Relaxed structures from a DFT study of a single Ag adatom at an A step (with a square microfacet) of Ag(111)

They can include metastable forms and reference structures, such as a clean host or a free molecule. Learned potentials proposed many of the starting structures, and made any amorphous part.

A clean slab (Ag80), relaxed in r2SCAN+rVV10 with the first 40 atoms held:
80
Lattice="11.5315 0 0 0 11.8864 0 0 0 24.9" pbc="T T F"
Ag 0 1.398 2
Ag 2.883 1.398 2
Ag 5.766 1.398 2
Ag 8.649 1.398 2
Ag 1.441 10.838 2.494
Ag 4.324 10.838 2.494
Ag 7.207 10.838 2.494
Ag 10.09 10.838 2.494
Ag 0 8.39 2.989
Ag 2.883 8.39 2.989
Ag 5.766 8.39 2.989
Ag 8.649 8.39 2.989
Ag 1.441 5.943 3.483
Ag 4.324 5.943 3.483
Ag 7.207 5.943 3.483
Ag 10.09 5.943 3.483
Ag 0 3.496 3.978
Ag 2.883 3.496 3.978
Ag 5.766 3.496 3.978
Ag 8.649 3.496 3.978
Ag 1.441 1.049 4.472
Ag 4.324 1.049 4.472
Ag 7.207 1.049 4.472
Ag 10.09 1.049 4.472
Ag 0 10.488 4.966
Ag 2.883 10.488 4.966
Ag 5.766 10.488 4.966
Ag 8.649 10.488 4.966
Ag 1.441 8.041 5.461
Ag 4.324 8.041 5.461
Ag 7.207 8.041 5.461
Ag 10.09 8.041 5.461
Ag 0 5.594 5.955
Ag 2.883 5.594 5.955
Ag 5.766 5.594 5.955
Ag 8.649 5.594 5.955
Ag 1.441 3.146 6.45
Ag 4.324 3.146 6.45
Ag 7.207 3.146 6.45
Ag 10.09 3.146 6.45
Ag 0 0.68 6.935
Ag 2.883 0.68 6.935
Ag 5.766 0.68 6.935
Ag 8.649 0.68 6.935
Ag 1.441 10.131 7.436
Ag 4.324 10.131 7.436
Ag 7.207 10.131 7.436
Ag 10.09 10.131 7.436
Ag 0 7.675 7.909
Ag 2.883 7.675 7.909
Ag 5.766 7.675 7.909
Ag 8.649 7.675 7.909
Ag 1.441 5.221 8.403
Ag 4.324 5.221 8.403
Ag 7.207 5.221 8.403
Ag 10.09 5.221 8.403
Ag 0 2.739 8.877
Ag 2.883 2.739 8.877
Ag 5.766 2.739 8.877
Ag 8.649 2.739 8.877
Ag 1.441 0.292 9.468
Ag 4.324 0.292 9.468
Ag 7.207 0.292 9.468
Ag 10.09 0.292 9.468
Ag 0 9.75 9.9
Ag 2.883 9.75 9.9
Ag 5.766 9.75 9.9
Ag 8.649 9.75 9.9
Ag 1.441 7.329 10.373
Ag 4.324 7.329 10.373
Ag 7.207 7.329 10.373
Ag 10.09 7.329 10.373
Ag 0 4.92 10.869
Ag 2.883 4.92 10.869
Ag 5.766 4.92 10.869
Ag 8.649 4.92 10.869
Ag 1.441 2.505 11.263
Ag 4.324 2.505 11.263
Ag 7.207 2.505 11.263
Ag 10.09 2.505 11.263

A clean slab (Ag80), relaxed in PBEsol with the first 40 atoms held:
80
Lattice="11.467 0 0 0 11.82 0 0 0 24.7608" pbc="T T F"
Ag 0 1.391 1.989
Ag 2.867 1.391 1.989
Ag 5.734 1.391 1.989
Ag 8.6 1.391 1.989
Ag 1.433 10.777 2.481
Ag 4.3 10.777 2.481
Ag 7.167 10.777 2.481
Ag 10.034 10.777 2.481
Ag 0 8.344 2.972
Ag 2.867 8.344 2.972
Ag 5.734 8.344 2.972
Ag 8.6 8.344 2.972
Ag 1.433 5.91 3.464
Ag 4.3 5.91 3.464
Ag 7.167 5.91 3.464
Ag 10.034 5.91 3.464
Ag 0 3.476 3.955
Ag 2.867 3.476 3.955
Ag 5.734 3.476 3.955
Ag 8.6 3.476 3.955
Ag 1.433 1.043 4.447
Ag 4.3 1.043 4.447
Ag 7.167 1.043 4.447
Ag 10.034 1.043 4.447
Ag 0 10.429 4.939
Ag 2.867 10.429 4.939
Ag 5.734 10.429 4.939
Ag 8.6 10.429 4.939
Ag 1.433 7.996 5.43
Ag 4.3 7.996 5.43
Ag 7.167 7.996 5.43
Ag 10.034 7.996 5.43
Ag 0 5.562 5.922
Ag 2.867 5.562 5.922
Ag 5.734 5.562 5.922
Ag 8.6 5.562 5.922
Ag 1.433 3.129 6.414
Ag 4.3 3.129 6.414
Ag 7.167 3.129 6.414
Ag 10.034 3.129 6.414
Ag 0 0.68 6.894
Ag 2.867 0.68 6.894
Ag 5.734 0.68 6.894
Ag 8.6 0.68 6.894
Ag 1.433 10.078 7.389
Ag 4.3 10.078 7.389
Ag 7.167 10.078 7.389
Ag 10.034 10.078 7.389
Ag 0 7.635 7.861
Ag 2.867 7.635 7.861
Ag 5.734 7.635 7.861
Ag 8.6 7.635 7.861
Ag 1.433 5.196 8.352
Ag 4.3 5.196 8.352
Ag 7.167 5.196 8.352
Ag 10.034 5.196 8.352
Ag 0 2.729 8.827
Ag 2.867 2.729 8.827
Ag 5.734 2.729 8.827
Ag 8.6 2.729 8.827
Ag 1.433 0.297 9.406
Ag 4.3 0.297 9.406
Ag 7.167 0.297 9.406
Ag 10.034 0.297 9.406
Ag 0 9.7 9.829
Ag 2.867 9.7 9.829
Ag 5.734 9.7 9.829
Ag 8.6 9.7 9.829
Ag 1.433 7.293 10.303
Ag 4.3 7.293 10.303
Ag 7.167 7.293 10.303
Ag 10.034 7.293 10.303
Ag 0 4.899 10.798
Ag 2.867 4.899 10.798
Ag 5.734 4.899 10.798
Ag 8.6 4.899 10.798
Ag 1.433 2.504 11.193
Ag 4.3 2.504 11.193
Ag 7.167 2.504 11.193
Ag 10.034 2.504 11.193

A clean slab (Ag80), relaxed in RPBE with the first 40 atoms held:
80
Lattice="11.9102 0 0 0 12.2767 0 0 0 25.7177" pbc="T T F"
Ag 0 1.444 2.066
Ag 2.978 1.444 2.066
Ag 5.955 1.444 2.066
Ag 8.933 1.444 2.066
Ag 1.489 11.194 2.576
Ag 4.466 11.194 2.576
Ag 7.444 11.194 2.576
Ag 10.421 11.194 2.576
Ag 0 8.666 3.087
Ag 2.978 8.666 3.087
Ag 5.955 8.666 3.087
Ag 8.933 8.666 3.087
Ag 1.489 6.138 3.598
Ag 4.466 6.138 3.598
Ag 7.444 6.138 3.598
Ag 10.421 6.138 3.598
Ag 0 3.611 4.108
Ag 2.978 3.611 4.108
Ag 5.955 3.611 4.108
Ag 8.933 3.611 4.108
Ag 1.489 1.083 4.619
Ag 4.466 1.083 4.619
Ag 7.444 1.083 4.619
Ag 10.421 1.083 4.619
Ag 0 10.832 5.13
Ag 2.978 10.832 5.13
Ag 5.955 10.832 5.13
Ag 8.933 10.832 5.13
Ag 1.489 8.305 5.64
Ag 4.466 8.305 5.64
Ag 7.444 8.305 5.64
Ag 10.421 8.305 5.64
Ag 0 5.777 6.151
Ag 2.978 5.777 6.151
Ag 5.955 5.777 6.151
Ag 8.933 5.777 6.151
Ag 1.489 3.25 6.662
Ag 4.466 3.25 6.662
Ag 7.444 3.25 6.662
Ag 10.421 3.25 6.662
Ag 0 0.707 7.153
Ag 2.978 0.707 7.153
Ag 5.955 0.707 7.153
Ag 8.933 0.707 7.153
Ag 1.489 10.467 7.67
Ag 4.466 10.467 7.67
Ag 7.444 10.467 7.67
Ag 10.421 10.467 7.67
Ag 0 7.926 8.159
Ag 2.978 7.926 8.159
Ag 5.955 7.926 8.159
Ag 8.933 7.926 8.159
Ag 1.489 5.393 8.671
Ag 4.466 5.393 8.671
Ag 7.444 5.393 8.671
Ag 10.421 5.393 8.671
Ag 0 2.826 9.17
Ag 2.978 2.826 9.17
Ag 5.955 2.826 9.17
Ag 8.933 2.826 9.17
Ag 1.489 0.305 9.761
Ag 4.466 0.305 9.761
Ag 7.444 0.305 9.761
Ag 10.421 0.305 9.761
Ag 0 10.07 10.207
Ag 2.978 10.07 10.207
Ag 5.955 10.07 10.207
Ag 8.933 10.07 10.207
Ag 1.489 7.573 10.702
Ag 4.466 7.573 10.702
Ag 7.444 7.573 10.702
Ag 10.421 7.573 10.702
Ag 0 5.091 11.221
Ag 2.978 5.091 11.221
Ag 5.955 5.091 11.221
Ag 8.933 5.091 11.221
Ag 1.489 2.607 11.633
Ag 4.466 2.607 11.633
Ag 7.444 2.607 11.633
Ag 10.421 2.607 11.633
